Relaxed crystal structures

C3H9O3NS (P212121), relaxed in r2SCAN+D4:
{"group": "P2_12_12_1", "cell": {"a": 5.375, "b": 8.914, "c": 11.852}, "sites": [["C", "4a", 0.182, 0.1437, 0.098], ["C", "4a", 0.1892, 0.8696, 0.0607], ["C", "4a", 0.209, 0.7364, 0.6735], ["H", "4a", -0.0161, 0.1305, 0.1131], ["H", "4a", -0.0066, 0.8641, 0.0824], ["H", "4a", 0.0093, 0.7217, 0.661], ["H", "4a", 0.0138, 0.9958, 0.6026], ["H", "4a", 0.2196, 0.0249, 0.7086], ["H", "4a", 0.2084, 0.891, 0.9709], ["H", "4a", 0.2148, 0.1669, 0.0091], ["H", "4a", 0.2174, 0.2333, 0.5857], ["H", "4a", 0.2428, 0.7625, 0.7622], ["O", "4a", 0.1182, 0.9211, 0.3319], ["O", "4a", 0.1997, 0.4768, 0.0289], ["O", "4a", 0.2329, 0.4554, 0.7268], ["N", "4a", 0.1987, 0.0034, 0.6233], ["S", "4a", 0.1498, 0.4417, 0.1474]]}

C6H8O2N3Cl (P21/c), relaxed in r2SCAN+D4:
{"group": "P2_1/c", "cell": {"a": 11.942, "b": 10.764, "c": 6.097, "beta": 97.53}, "sites": [["C", "4e", 0.0611, 0.0845, 0.2549], ["C", "4e", 0.1335, 0.5274, 0.7708], ["C", "4e", 0.1843, 0.7186, 0.7965], ["C", "4e", 0.2807, 0.6488, 0.7888], ["C", "4e", 0.3142, 0.0841, 0.2391], ["C", "4e", 0.35, 0.0888, 0.0106], ["H", "4e", 0.0234, 0.5555, 0.2198], ["H", "4e", 0.0569, 0.1289, 0.093], ["H", "4e", 0.0902, 0.1539, 0.3797], ["H", "4e", 0.1793, 0.6818, 0.3095], ["H", "4e", 0.2626, 0.1643, 0.267], ["H", "4e", 0.3898, 0.0849, 0.3603], ["H", "4e", 0.3995, 0.0085, 0.975], ["H", "4e", 0.3978, 0.173, 0.9917], ["O", "4e", 0.4051, 0.6939, 0.3065], ["O", "4e", 0.4708, 0.6169, 0.819], ["N", "4e", 0.0941, 0.6431, 0.7864], ["N", "4e", 0.2472, 0.5258, 0.7728], ["N", "4e", 0.3918, 0.6918, 0.8055], ["Cl", "4e", 0.2292, 0.0909, 0.7989]]}

C6H8O2N3Cl (P21/c), relaxed in r2SCAN+D4:
{"group": "P2_1/c", "cell": {"a": 8.252, "b": 14.459, "c": 6.96, "beta": 109.02}, "sites": [["C", "4e", 0.9684, 0.0554, 0.2419], ["C", "4e", 0.0003, -0.0388, 0.2542], ["C", "4e", 0.8789, 0.8958, 0.2709], ["C", "4e", 0.6792, 0.0259, 0.2436], ["C", "4e", 0.5898, 0.8716, 0.2913], ["C", "4e", 0.7758, 0.1848, 0.2315], ["N", "4e", 0.7213, 0.9336, 0.2684], ["N", "4e", 0.8101, 0.0858, 0.2391], ["N", "4e", 0.0852, 0.1175, 0.2334], ["Cl", "4e", 0.1993, -0.0774, 0.2621], ["O", "4e", -0.0974, 0.8114, 0.2892], ["O", "4e", 0.5362, 0.054, 0.2299], ["H", "4e", 1.0668, 0.187, 0.2261], ["H", "4e", 0.1992, 0.0935, 0.2311], ["H", "4e", 0.65, 0.1941, 0.2461], ["H", "4e", 0.873, 0.2191, 0.3556], ["H", "4e", 0.7781, 0.214, 0.0881], ["H", "4e", 0.5428, 0.8981, 0.4098], ["H", "4e", 0.6482, 0.8042, 0.3325], ["H", "4e", 0.484, 0.8674, 0.1487]]}

C4H2ON3ClF6 (P-1), relaxed in r2SCAN+D4:
{"group": "P-1", "cell": {"a": 4.869, "b": 6.84, "c": 13.094, "alpha": 76.49, "beta": 79.38, "gamma": 83.03}, "sites": [["C", "2i", 0.155, 0.1553, 0.0795], ["C", "2i", 0.2957, 0.2006, 0.1638], ["C", "2i", 0.3225, 0.0587, 0.6372], ["C", "2i", 0.3458, 0.2754, 0.6409], ["H", "2i", 0.0426, 0.8259, 0.5261], ["H", "2i", 0.4328, 0.7619, 0.6997], ["O", "2i", 0.1617, 0.8234, 0.5798], ["N", "2i", 0.1722, 0.028, 0.5726], ["N", "2i", 0.4065, 0.0547, 0.2265], ["N", "2i", 0.4547, 0.9063, 0.7028], ["Cl", "2i", 0.3083, 0.4521, 0.1609], ["F", "2i", 0.0917, 0.7343, 0.9266], ["F", "2i", 0.1077, 0.9612, 0.1002], ["F", "2i", 0.2155, 0.4003, 0.5669], ["F", "2i", 0.2278, 0.3136, 0.7358], ["F", "2i", 0.3138, 0.2007, 0.9832], ["F", "2i", 0.3866, 0.68, 0.3765]]}

C4H2ON3ClF6 (P21/c), relaxed in r2SCAN+D4:
{"group": "P2_1/c", "cell": {"a": 11.2, "b": 4.717, "c": 18.207, "beta": 74.49}, "sites": [["N", "4e", 0.1196, 0.1675, 0.0427], ["N", "4e", 1.0144, 0.5049, 0.1302], ["N", "4e", 0.2463, 0.3267, 0.1156], ["H", "4e", 0.1115, 0.0247, 0.0016], ["H", "4e", 0.0931, 0.5063, 0.1487], ["C", "4e", 1.0101, 0.3123, 0.0754], ["C", "4e", 0.9065, 0.6351, 0.1759], ["C", "4e", 0.2299, 0.1787, 0.0606], ["C", "4e", 0.3587, 0.3308, 0.1362], ["O", "4e", 0.9182, 0.2648, 0.0533], ["Cl", "4e", 0.3402, -0.0298, -0.0001], ["F", "4e", 0.9435, 0.8443, 0.2153], ["F", "4e", 0.8353, 0.4577, 0.2266], ["F", "4e", 0.8362, 0.7482, 0.1354], ["F", "4e", 0.343, 0.4829, 0.1999], ["F", "4e", 0.3975, 0.0716, 0.1501], ["F", "4e", 0.4518, 0.4511, 0.0825]]}

ZnC5PO3NH6Cl2 (P21/c), relaxed in r2SCAN+D4:
{"group": "P2_1/c", "cell": {"a": 8.474, "b": 9.356, "c": 14.753, "beta": 123.72}, "sites": [["N", "4e", 0.1126, 0.2082, 0.4135], ["H", "4e", 0.0415, 0.0771, 0.8899], ["H", "4e", 0.1766, -0.0068, 0.4376], ["H", "4e", 0.1589, 0.0774, 0.7051], ["H", "4e", 0.2522, 0.2357, 0.47], ["H", "4e", 0.2979, 0.6288, 0.7573], ["H", "4e", 0.3846, 0.1575, 0.2334], ["Zn", "4e", 0.3912, 0.7029, 0.5303], ["C", "4e", 0.012, 0.6848, 0.6361], ["C", "4e", 0.0645, 0.0702, 0.3913], ["C", "4e", 0.1202, 0.5341, 0.1879], ["C", "4e", 0.198, 0.7154, 0.7166], ["C", "4e", 0.2526, 0.6424, 0.2445], ["P", "4e", 0.4918, 0.5986, 0.3559], ["O", "4e", 0.3714, 0.1837, 0.1646], ["O", "4e", 0.469, 0.1622, 0.039], ["O", "4e", 0.4892, 0.5608, 0.6463], ["Cl", "4e", 0.0813, 0.6916, 0.4154], ["Cl", "4e", 0.4809, 0.4126, 0.8862]]}

ZnC5PO3NH6Cl2 (P21/c), relaxed in r2SCAN+D4:
{"group": "P2_1/c", "cell": {"a": 8.557, "b": 4.871, "c": 23.84, "beta": 84.82}, "sites": [["Zn", "4e", 0.8645, 0.5045, 0.0889], ["P", "4e", 0.097, 0.017, 0.0783], ["O", "4e", 1, 0.2281, 0.0509], ["O", "4e", 1.0155, 0.7801, 0.1088], ["O", "4e", 0.2302, 0.9021, 0.0354], ["Cl", "4e", 0.7878, 0.3246, 0.1771], ["Cl", "4e", 0.6589, 0.67, 0.0504], ["C", "4e", 0.2014, 0.1878, 0.1313], ["C", "4e", 0.3114, 0.394, 0.1173], ["C", "4e", 0.1736, 0.1128, 0.1871], ["C", "4e", 0.3894, 0.5189, 0.1593], ["C", "4e", 0.3566, 0.4362, 0.2143], ["N", "4e", 0.2504, 0.2373, 0.2265], ["H", "4e", 0.2639, 0.028, 0.004], ["H", "4e", 0.4102, 0.5218, 0.2497], ["H", "4e", 0.4775, 0.6736, 0.1484], ["H", "4e", 0.2318, 0.16, 0.2671], ["H", "4e", 0.3376, 0.4572, 0.0739], ["H", "4e", 0.0921, 0.9529, 0.2014]]}

C2H4O2SeS (Pc), relaxed in r2SCAN+D4:
{"group": "Pc", "cell": {"a": 5.572, "b": 5.386, "c": 8.719, "beta": 117.88}, "sites": [["C", "2a", 0, 0.0572, 0], ["C", "2a", 0.404, 0.3268, 0.2049], ["H", "2a", 0.4859, 0.5008, 0.1867], ["H", "2a", 0.5224, 0.2466, 0.3329], ["H", "2a", 0.8521, 0.0738, 0.864], ["H", "2a", 0.9857, 0.1166, 0.5587], ["O", "2a", 0.3325, 0.2365, 0.8872], ["O", "2a", 0.5076, 0.1095, 0.5963], ["Se", "2a", 0.0153, 0.3501, 0.1415], ["S", "2a", 0.3379, 0.109, 0.0349]]}

C6H4P4N2F8 (P-1), relaxed in r2SCAN+D4:
{"group": "P-1", "cell": {"a": 7.449, "b": 8.71, "c": 10.061, "alpha": 84.23, "beta": 87.13, "gamma": 88.1}, "sites": [["C", "2i", 0.0149, 0.1413, 0.053], ["C", "2i", 0.1159, 0.8782, 0.0372], ["C", "2i", 0.1309, 0.0183, 0.0902], ["C", "2i", 0.3389, 0.4936, 0.577], ["C", "2i", 0.4085, 0.3642, 0.5199], ["C", "2i", 0.4307, 0.6304, 0.5565], ["H", "2i", 0.0262, 0.2513, 0.0927], ["H", "2i", 0.2348, 0.0303, 0.159], ["H", "2i", 0.2147, 0.4869, 0.637], ["H", "2i", 0.3787, 0.732, 0.6005], ["P", "2i", 0.1549, 0.1894, 0.4247], ["P", "2i", 0.2059, 0.6314, 0.2167], ["P", "2i", 0.3358, 0.0848, 0.6642], ["P", "2i", 0.4216, 0.7105, 0.9761], ["N", "2i", 0.2412, 0.7543, 0.0767], ["N", "2i", 0.3089, 0.2236, 0.536], ["F", "2i", 0.0178, 0.5641, 0.1843], ["F", "2i", 0.0413, 0.3475, 0.4218], ["F", "2i", 0.1194, 0.7514, 0.3123], ["F", "2i", 0.2693, 0.2398, 0.2897], ["F", "2i", 0.3219, 0.6695, 0.8483], ["F", "2i", 0.3282, 0.1886, 0.7854], ["F", "2i", 0.4664, 0.8814, 0.9159], ["F", "2i", 0.4494, 0.9316, 0.3445]]}
